Relaxed structures from a DFT study of gaseous Ni(CO)2(NH3); name: amminedicarbonylnickel

They can include metastable forms and fragments. An ion may have rearranged or come apart. Learned potentials proposed many of the starting structures.

The neutral form of Ni(CO)2(NH3) (2 C, 3 H, 1 N, 1 Ni and 2 O atoms, singlet), relaxed in ωB97X-D3(BJ):
9
pbc="F F F"
Ni 0.388 0.197 -0.24
C 0.188 0.748 -1.904
O 0.178 1.144 -2.977
C 1.934 0.411 0.583
O 2.977 0.604 1.011
N -1.198 -0.674 0.748
H -1.789 -1.213 0.125
H -0.907 -1.278 1.507
H -1.772 0.062 1.147

The cation of Ni(CO)2(NH3) (2 C, 3 H, 1 N, 1 Ni and 2 O atoms, charge +1, doublet), relaxed in ωB97X-D3(BJ):
9
pbc="F F F"
Ni 0.428 0.076 0.132
C 0.253 0.767 -1.672
O 0.159 1.169 -2.712
C 2.265 0.484 0.5
O 3.338 0.729 0.7
N -1.353 -0.695 0.683
H -1.646 -1.461 0.081
H -1.343 -1.066 1.632
H -2.1 -0.004 0.656
